Relaxed structures from a DFT study of these cases:
- methylsilane adsorbed on Si0.5Ge0.5(100)-(2×1), with one Cl on each dimer atom
- the reaction Cl* + SiH3Me → H* + SiH2MeCl (SiH3Me = methylsilane) on Si0.5Ge0.5(100)-(2×1), with one Cl on each dimer atom
- the reaction SiH3Me → SiH2Me* + H* (SiH3Me = methylsilane) on Si0.5Ge0.5(100)-(2×1), with one Cl on each dimer atom

They can include metastable forms and reference structures, such as a clean host or a free molecule. Learned potentials proposed many of the starting structures, and made any amorphous part.

A slab (CCl8Ge28H22Si29), relaxed in r2SCAN+rVV10 with the first 32 atoms held:
88
Lattice="11.0667 0 0 0 11.0667 0 0 0 30" pbc="T T F"
H 3.596 0.844 6.008
H 9.13 0.837 6.006
H 4.704 1.918 6.013
H 10.255 1.961 6.027
H 0.814 3.578 6.035
H 6.37 3.603 6.013
H 1.926 4.693 6.019
H 7.489 4.716 6.039
H 9.122 6.337 6.039
H 3.593 6.368 6
H 4.722 7.494 6.027
H 10.248 7.492 6.04
H 0.82 9.111 6.042
H 6.348 9.117 6.04
H 1.931 10.231 6.012
H 7.464 10.232 6.009
Ge 2.767 0 6.954
Ge 8.3 0 6.954
Si 0 2.767 6.954
Ge 5.533 2.767 6.954
Ge 2.767 5.533 6.954
Si 8.3 5.533 6.954
Si 0 8.3 6.954
Si 5.533 8.3 6.954
Si 1.383 1.383 8.337
Ge 6.917 1.383 8.337
Si 4.15 4.15 8.337
Ge 9.683 4.15 8.337
Si 1.383 6.917 8.337
Si 6.917 6.917 8.337
Ge 4.15 9.683 8.337
Ge 9.683 9.683 8.337
Si 2.725 2.805 9.667
Si 0.047 5.514 9.697
Ge 5.537 5.533 9.717
Ge 2.753 8.281 9.736
Si 8.258 8.301 9.681
Si 5.546 11.048 9.709
Ge 0.001 0.044 9.757
Ge 8.331 2.743 9.78
Ge 4.114 1.383 10.986
Ge 9.66 6.898 10.986
Si 1.366 4.125 11.12
Si 6.937 4.163 11.061
Si 1.4 9.702 11.059
Si 9.715 1.4 11.216
Ge 4.163 6.922 11.208
Ge 6.905 9.665 11.156
Ge 5.537 2.773 12.367
Si 8.281 5.541 12.373
Ge 11.053 8.322 12.364
Si 2.769 11.057 12.374
Si 0.035 2.766 12.564
Ge 2.728 5.491 12.588
Si 5.537 8.307 12.628
Ge 8.337 11.06 12.613
Si 1.434 1.296 13.824
Si 6.97 6.846 13.845
Si 4.103 9.768 13.844
Ge 6.832 1.414 13.926
Ge 4.218 4.098 13.932
Ge 9.654 4.228 13.859
Ge 1.294 6.963 13.915
Si 9.772 9.627 13.896
Si 5.015 0.443 15.128
Ge 3.27 2.181 15.111
Ge 7.762 3.324 15.128
Si 6.04 5.093 15.118
Si 10.549 6.035 15.145
Ge 8.813 7.778 15.089
Ge 2.248 8.878 15.088
Si 0.481 10.607 15.078
Cl 11.055 0.066 16.995
Cl 5.572 5.624 17.039
Cl 5.496 10.994 17.047
Cl 2.721 2.694 17.141
Cl 11.019 5.537 17.071
Cl 8.256 8.312 17.11
Cl 2.768 8.39 17.13
Cl 8.273 2.847 17.173
H 2.804 5.455 18.567
C 2.637 5.732 19.609
H 1.818 6.452 19.636
H 4.618 7.668 19.619
H 2.323 4.838 20.15
H 5.299 5.474 20.323
Si 4.185 6.456 20.363
H 3.953 6.839 21.779

A slab (CCl8Ge28H22Si29), relaxed in r2SCAN+rVV10 with the first 32 atoms held:
88
Lattice="11.0667 0 0 0 11.0667 0 0 0 30" pbc="T T F"
H 3.596 0.844 6.008
H 9.13 0.837 6.006
H 4.704 1.918 6.013
H 10.255 1.961 6.027
H 0.814 3.578 6.035
H 6.37 3.603 6.013
H 1.926 4.693 6.019
H 7.489 4.716 6.039
H 9.122 6.337 6.039
H 3.593 6.368 6
H 4.722 7.494 6.027
H 10.248 7.492 6.04
H 0.82 9.111 6.042
H 6.348 9.117 6.04
H 1.931 10.231 6.012
H 7.464 10.232 6.009
Ge 2.767 0 6.954
Ge 8.3 0 6.954
Si 0 2.767 6.954
Ge 5.533 2.767 6.954
Ge 2.767 5.533 6.954
Si 8.3 5.533 6.954
Si 0 8.3 6.954
Si 5.533 8.3 6.954
Si 1.383 1.383 8.337
Ge 6.917 1.383 8.337
Si 4.15 4.15 8.337
Ge 9.683 4.15 8.337
Si 1.383 6.917 8.337
Si 6.917 6.917 8.337
Ge 4.15 9.683 8.337
Ge 9.683 9.683 8.337
Si 2.724 2.806 9.668
Si 0.046 5.514 9.697
Ge 5.536 5.533 9.717
Ge 2.752 8.279 9.735
Si 8.26 8.301 9.681
Si 5.545 11.048 9.709
Ge 0.001 0.043 9.756
Ge 8.33 2.743 9.779
Ge 4.113 1.383 10.985
Ge 9.66 6.898 10.987
Si 1.365 4.127 11.12
Si 6.937 4.164 11.061
Si 1.398 9.699 11.059
Si 9.715 1.401 11.214
Ge 4.163 6.923 11.208
Ge 6.904 9.665 11.155
Ge 5.535 2.776 12.366
Si 8.282 5.541 12.374
Ge 11.053 8.321 12.367
Si 2.768 11.055 12.372
Si 0.033 2.766 12.564
Ge 2.728 5.493 12.59
Si 5.537 8.306 12.628
Ge 8.338 11.06 12.612
Si 1.433 1.295 13.821
Si 6.97 6.847 13.846
Si 4.102 9.768 13.845
Ge 6.833 1.417 13.921
Ge 4.218 4.1 13.934
Ge 9.652 4.228 13.863
Ge 1.295 6.965 13.921
Si 9.773 9.628 13.895
Si 5.015 0.447 15.122
Ge 3.267 2.181 15.108
Ge 7.76 3.323 15.133
Si 6.037 5.096 15.122
Si 10.547 6.036 15.148
Ge 8.812 7.782 15.092
Ge 2.246 8.883 15.093
Si 0.477 10.61 15.082
Cl 11.041 0.065 16.997
Cl 5.551 5.632 17.036
Cl 5.505 11.003 17.042
Cl 2.698 2.671 17.137
Cl 11.01 5.536 17.075
Cl 8.258 8.315 17.116
Cl 2.754 8.409 17.139
Cl 8.276 2.831 17.174
H 5.467 2.899 18.578
C 5.394 3.009 19.66
H 4.472 3.551 19.878
H 6.236 3.62 19.992
H 4.236 0.525 20.069
H 6.637 0.586 20.144
Si 5.403 1.34 20.493
H 5.354 1.491 21.97

A slab (CCl8Ge28H22Si29), relaxed in r2SCAN+rVV10 with the first 32 atoms held:
88
Lattice="11.0667 0 0 0 11.0667 0 0 0 30" pbc="T T F"
H 3.596 0.844 6.008
H 9.13 0.837 6.006
H 4.704 1.918 6.013
H 10.255 1.961 6.027
H 0.814 3.578 6.035
H 6.37 3.603 6.013
H 1.926 4.693 6.019
H 7.489 4.716 6.039
H 9.122 6.337 6.039
H 3.593 6.368 6
H 4.722 7.494 6.027
H 10.248 7.492 6.04
H 0.82 9.111 6.042
H 6.348 9.117 6.04
H 1.931 10.231 6.012
H 7.464 10.232 6.009
Ge 2.767 0 6.954
Ge 8.3 0 6.954
Si 0 2.767 6.954
Ge 5.533 2.767 6.954
Ge 2.767 5.533 6.954
Si 8.3 5.533 6.954
Si 0 8.3 6.954
Si 5.533 8.3 6.954
Si 1.383 1.383 8.337
Ge 6.917 1.383 8.337
Si 4.15 4.15 8.337
Ge 9.683 4.15 8.337
Si 1.383 6.917 8.337
Si 6.917 6.917 8.337
Ge 4.15 9.683 8.337
Ge 9.683 9.683 8.337
Si 2.725 2.805 9.667
Si 0.047 5.514 9.697
Ge 5.537 5.533 9.717
Ge 2.753 8.28 9.735
Si 8.258 8.301 9.682
Si 5.546 11.048 9.709
Ge 0.001 0.044 9.757
Ge 8.331 2.743 9.779
Ge 4.114 1.382 10.985
Ge 9.66 6.897 10.987
Si 1.365 4.127 11.119
Si 6.937 4.164 11.062
Si 1.399 9.7 11.058
Si 9.714 1.4 11.215
Ge 4.164 6.923 11.208
Ge 6.904 9.665 11.156
Ge 5.537 2.773 12.366
Si 8.281 5.54 12.376
Ge 11.053 8.32 12.365
Si 2.769 11.054 12.372
Si 0.033 2.767 12.563
Ge 2.727 5.494 12.588
Si 5.538 8.307 12.63
Ge 8.337 11.06 12.613
Si 1.432 1.295 13.817
Si 6.971 6.848 13.847
Si 4.103 9.768 13.847
Ge 6.833 1.416 13.926
Ge 4.218 4.101 13.929
Ge 9.655 4.229 13.865
Ge 1.295 6.965 13.919
Si 9.772 9.627 13.895
Si 5.012 0.448 15.126
Ge 3.267 2.183 15.1
Ge 7.759 3.327 15.131
Si 6.037 5.096 15.119
Ge 8.816 7.778 15.09
Ge 2.247 8.882 15.093
Si 0.48 10.61 15.076
Si 10.553 6.034 15.152
Cl 11.045 0.073 16.989
Cl 5.545 5.622 17.034
Cl 2.688 2.682 17.125
Cl 11.028 5.533 17.076
Cl 8.253 8.317 17.109
Cl 2.754 8.397 17.137
Cl 5.489 11.014 17.052
Cl 8.255 2.854 17.182
H 2.934 5.785 18.846
H 4.729 3.354 19.321
H 1.781 3.955 19.893
Si 2.923 4.896 20.036
C 4.538 3.971 20.199
H 5.373 4.664 20.313
H 4.521 3.32 21.075
H 2.678 5.735 21.237

A slab (CCl8Ge28H22Si29), relaxed in r2SCAN+rVV10 with the first 32 atoms held:
88
Lattice="11.0667 0 0 0 11.0667 0 0 0 30" pbc="T T F"
H 3.596 0.844 6.008
H 9.13 0.837 6.006
H 4.704 1.918 6.013
H 10.255 1.961 6.027
H 0.814 3.578 6.035
H 6.37 3.603 6.013
H 1.926 4.693 6.019
H 7.489 4.716 6.039
H 9.122 6.337 6.039
H 3.593 6.368 6
H 4.722 7.494 6.027
H 10.248 7.492 6.04
H 0.82 9.111 6.042
H 6.348 9.117 6.04
H 1.931 10.231 6.012
H 7.464 10.232 6.009
Ge 2.767 0 6.954
Ge 8.3 0 6.954
Si 0 2.767 6.954
Ge 5.533 2.767 6.954
Ge 2.767 5.533 6.954
Si 8.3 5.533 6.954
Si 0 8.3 6.954
Si 5.533 8.3 6.954
Si 1.383 1.383 8.337
Ge 6.917 1.383 8.337
Si 4.15 4.15 8.337
Ge 9.683 4.15 8.337
Si 1.383 6.917 8.337
Si 6.917 6.917 8.337
Ge 4.15 9.683 8.337
Ge 9.683 9.683 8.337
Si 2.725 2.804 9.668
Si 0.047 5.513 9.697
Ge 5.537 5.533 9.717
Ge 2.753 8.28 9.735
Si 8.258 8.301 9.682
Si 5.546 11.048 9.71
Ge 0.001 0.044 9.757
Ge 8.331 2.743 9.779
Ge 4.113 1.382 10.987
Ge 9.659 6.897 10.986
Si 1.366 4.125 11.12
Si 6.936 4.162 11.06
Si 1.4 9.702 11.058
Si 9.714 1.4 11.215
Ge 4.163 6.922 11.208
Ge 6.904 9.665 11.156
Ge 5.536 2.774 12.367
Si 8.279 5.54 12.372
Ge 11.054 8.322 12.363
Si 2.768 11.056 12.377
Si 0.034 2.766 12.565
Ge 2.729 5.491 12.589
Si 5.537 8.307 12.629
Ge 8.336 11.061 12.612
Si 1.433 1.297 13.826
Si 6.969 6.845 13.844
Si 4.104 9.768 13.848
Ge 6.833 1.416 13.925
Ge 4.219 4.099 13.933
Ge 9.652 4.228 13.859
Ge 1.295 6.964 13.914
Si 9.773 9.629 13.892
Si 5.015 0.446 15.128
Ge 3.27 2.183 15.112
Ge 7.762 3.324 15.131
Si 6.039 5.094 15.122
Si 10.549 6.036 15.142
Ge 8.812 7.781 15.082
Ge 2.247 8.878 15.091
Si 0.48 10.607 15.079
Cl 11.048 0.057 16.998
Cl 5.561 5.627 17.039
Cl 5.499 11 17.048
Cl 2.719 2.686 17.141
Cl 11.015 5.536 17.068
Cl 8.243 8.335 17.096
Cl 2.739 8.397 17.142
Cl 8.277 2.848 17.174
H 10.955 8.428 18.719
H 9.053 6.24 19.672
C 11.06 8.154 19.769
H 0.811 7.437 19.85
H 0.278 9.051 20.322
Si 9.47 7.441 20.439
H 8.374 8.442 20.363
H 9.635 7.043 21.861

A slab (CCl8Ge28H22Si29), relaxed in r2SCAN+rVV10 with the first 32 atoms held:
88
Lattice="11.0667 0 0 0 11.0667 0 0 0 30" pbc="T T F"
H 3.596 0.844 6.008
H 9.13 0.837 6.006
H 4.704 1.918 6.013
H 10.255 1.961 6.027
H 0.814 3.578 6.035
H 6.37 3.603 6.013
H 1.926 4.693 6.019
H 7.489 4.716 6.039
H 9.122 6.337 6.039
H 3.593 6.368 6
H 4.722 7.494 6.027
H 10.248 7.492 6.04
H 0.82 9.111 6.042
H 6.348 9.117 6.04
H 1.931 10.231 6.012
H 7.464 10.232 6.009
Ge 2.767 0 6.954
Ge 8.3 0 6.954
Si 0 2.767 6.954
Ge 5.533 2.767 6.954
Ge 2.767 5.533 6.954
Si 8.3 5.533 6.954
Si 0 8.3 6.954
Si 5.533 8.3 6.954
Si 1.383 1.383 8.337
Ge 6.917 1.383 8.337
Si 4.15 4.15 8.337
Ge 9.683 4.15 8.337
Si 1.383 6.917 8.337
Si 6.917 6.917 8.337
Ge 4.15 9.683 8.337
Ge 9.683 9.683 8.337
Si 2.725 2.804 9.668
Si 0.047 5.514 9.697
Ge 5.536 5.533 9.717
Ge 2.753 8.281 9.735
Si 8.258 8.301 9.682
Si 5.546 11.048 9.709
Ge 0.002 0.044 9.757
Ge 8.331 2.743 9.779
Ge 4.114 1.382 10.987
Ge 9.66 6.897 10.986
Si 1.366 4.127 11.12
Si 6.937 4.162 11.06
Si 1.401 9.701 11.06
Si 9.715 1.401 11.215
Ge 4.162 6.923 11.208
Ge 6.903 9.665 11.156
Ge 5.537 2.773 12.367
Si 8.281 5.538 12.372
Ge 11.054 8.32 12.364
Si 2.771 11.055 12.377
Si 0.034 2.768 12.565
Ge 2.728 5.492 12.591
Si 5.535 8.307 12.629
Ge 8.336 11.063 12.611
Si 1.435 1.298 13.822
Si 6.967 6.845 13.841
Ge 6.833 1.416 13.926
Ge 4.218 4.098 13.933
Ge 9.654 4.229 13.863
Ge 1.295 6.965 13.92
Si 9.772 9.63 13.889
Si 4.104 9.768 13.851
Si 5.019 0.444 15.132
Ge 3.271 2.18 15.113
Ge 7.76 3.327 15.132
Si 6.037 5.096 15.122
Si 10.546 6.039 15.148
Ge 8.81 7.781 15.077
Ge 2.244 8.882 15.095
Si 0.478 10.611 15.072
Cl 11.035 0.072 16.984
Cl 5.549 5.63 17.036
Cl 5.514 10.999 17.049
Cl 2.712 2.686 17.14
Cl 11 5.556 17.082
Cl 8.227 8.314 17.093
Cl 2.733 8.409 17.149
Cl 8.272 2.841 17.174
H 8.596 0.251 19.01
H 10.394 8.844 19.183
H 7.477 9.402 19.932
C 10.245 9.38 20.122
Si 8.631 10.321 20.112
H 0.023 10.056 20.262
H 10.26 8.651 20.933
H 8.443 11.046 21.395

A slab (CCl8Ge28H22Si29), relaxed in r2SCAN+rVV10 with the first 32 atoms held:
88
Lattice="11.0667 0 0 0 11.0667 0 0 0 30" pbc="T T F"
H 3.596 0.844 6.008
H 9.13 0.837 6.006
H 4.704 1.918 6.013
H 10.255 1.961 6.027
H 0.814 3.578 6.035
H 6.37 3.603 6.013
H 1.926 4.693 6.019
H 7.489 4.716 6.039
H 9.122 6.337 6.039
H 3.593 6.368 6
H 4.722 7.494 6.027
H 10.248 7.492 6.04
H 0.82 9.111 6.042
H 6.348 9.117 6.04
H 1.931 10.231 6.012
H 7.464 10.232 6.009
Ge 2.767 0 6.954
Ge 8.3 0 6.954
Si 0 2.767 6.954
Ge 5.533 2.767 6.954
Ge 2.767 5.533 6.954
Si 8.3 5.533 6.954
Si 0 8.3 6.954
Si 5.533 8.3 6.954
Si 1.383 1.383 8.337
Ge 6.917 1.383 8.337
Si 4.15 4.15 8.337
Ge 9.683 4.15 8.337
Si 1.383 6.917 8.337
Si 6.917 6.917 8.337
Ge 4.15 9.683 8.337
Ge 9.683 9.683 8.337
Si 2.725 2.804 9.667
Si 0.047 5.514 9.698
Ge 5.537 5.533 9.716
Ge 2.753 8.281 9.736
Si 8.259 8.301 9.682
Si 5.546 11.048 9.71
Ge 0.001 0.044 9.756
Ge 8.331 2.743 9.78
Ge 4.114 1.383 10.986
Ge 9.66 6.898 10.987
Si 1.366 4.125 11.12
Si 6.937 4.164 11.061
Si 1.4 9.703 11.059
Si 9.715 1.399 11.216
Ge 4.164 6.922 11.208
Ge 6.906 9.665 11.157
Ge 5.537 2.774 12.366
Si 8.279 5.541 12.374
Ge 11.054 8.323 12.365
Si 2.769 11.058 12.375
Si 0.035 2.764 12.566
Ge 2.73 5.49 12.588
Si 5.539 8.307 12.629
Ge 8.338 11.06 12.615
Si 1.434 1.296 13.828
Si 6.968 6.846 13.85
Si 4.105 9.769 13.843
Ge 6.832 1.416 13.925
Ge 4.218 4.097 13.932
Ge 9.651 4.226 13.858
Ge 1.296 6.961 13.913
Si 9.773 9.627 13.898
Si 5.015 0.445 15.127
Ge 3.269 2.183 15.116
Ge 7.759 3.326 15.132
Si 6.035 5.095 15.126
Si 10.55 6.032 15.14
Ge 8.816 7.776 15.089
Ge 2.253 8.874 15.086
Si 0.485 10.602 15.08
Cl 11.065 0.049 17.004
Cl 5.544 5.625 17.039
Cl 5.509 10.997 17.043
Cl 2.719 2.695 17.142
Cl 11.029 5.529 17.062
Cl 8.273 8.305 17.116
Cl 2.782 8.394 17.13
Cl 8.279 2.843 17.174
H 0.182 8.345 18.771
H 1.924 5.938 19.518
H 10.265 7.307 19.805
C 0.059 7.978 19.791
Si 1.602 7.107 20.38
H 2.771 8.024 20.358
H 10.897 8.833 20.432
H 1.428 6.615 21.771

A slab (CCl8Ge28H22Si29), relaxed in r2SCAN+rVV10 with the first 32 atoms held:
88
Lattice="11.0667 0 0 0 11.0667 0 0 0 30" pbc="T T F"
H 3.596 0.844 6.008
H 9.13 0.837 6.005
H 4.705 1.918 6.013
H 10.255 1.961 6.027
H 0.814 3.578 6.035
H 6.37 3.603 6.013
H 1.926 4.693 6.019
H 7.489 4.716 6.039
H 9.122 6.337 6.039
H 3.593 6.367 6
H 4.722 7.495 6.027
H 10.248 7.492 6.04
H 0.82 9.111 6.042
H 6.348 9.117 6.04
H 1.931 10.231 6.012
H 7.464 10.232 6.009
Ge 2.767 0 6.954
Ge 8.3 0 6.954
Si 0 2.767 6.954
Ge 5.533 2.767 6.954
Ge 2.767 5.533 6.954
Si 8.3 5.533 6.954
Si 0 8.3 6.954
Si 5.533 8.3 6.954
Si 1.383 1.383 8.337
Ge 6.917 1.383 8.337
Si 4.15 4.15 8.337
Ge 9.683 4.15 8.337
Si 1.383 6.917 8.337
Si 6.917 6.917 8.337
Ge 4.15 9.683 8.337
Ge 9.683 9.683 8.337
Si 2.727 2.804 9.669
Si 0.05 5.513 9.696
Ge 5.537 5.531 9.718
Ge 2.754 8.277 9.734
Si 8.258 8.304 9.68
Si 5.546 11.05 9.711
Ge -0.001 0.045 9.756
Ge 8.329 2.744 9.781
Ge 4.116 1.386 10.991
Ge 9.662 6.899 10.98
Si 1.369 4.125 11.121
Si 6.935 4.162 11.066
Si 1.398 9.699 11.052
Si 9.712 1.401 11.217
Ge 4.164 6.92 11.21
Ge 6.904 9.667 11.157
Ge 5.536 2.775 12.384
Si 8.284 5.545 12.366
Ge 11.054 8.321 12.36
Si 2.766 11.052 12.366
Si 0.035 2.765 12.562
Ge 2.734 5.487 12.595
Si 5.538 8.307 12.629
Ge 8.333 11.064 12.618
Si 1.435 1.291 13.814
Si 6.974 6.846 13.839
Si 4.099 9.77 13.839
Ge 6.83 1.416 13.946
Ge 9.654 4.233 13.851
Ge 1.295 6.963 13.911
Si 9.773 9.628 13.889
Ge 4.22 4.098 13.956
Si 5.009 0.434 15.141
Ge 3.253 2.178 15.123
Ge 7.775 3.33 15.138
Si 6.046 5.106 15.134
Si 10.551 6.037 15.142
Ge 8.817 7.779 15.083
Ge 2.247 8.877 15.087
Si 0.481 10.604 15.073
Cl 11.044 0.036 16.993
Cl 5.565 5.739 17.02
Cl 5.512 10.876 17.023
Cl 2.524 2.698 17.093
Cl 8.427 2.843 17.142
Cl 11.016 5.563 17.075
Cl 8.286 8.312 17.112
Cl 2.737 8.391 17.137
H 5.478 2.774 17.952
Si 5.225 2.833 19.412
H 4.361 4.011 19.684
H 4.482 1.607 19.801
H 7.385 3.855 20.057
H 7.469 2.095 20.15
C 6.834 2.959 20.35
H 6.656 3.006 21.426
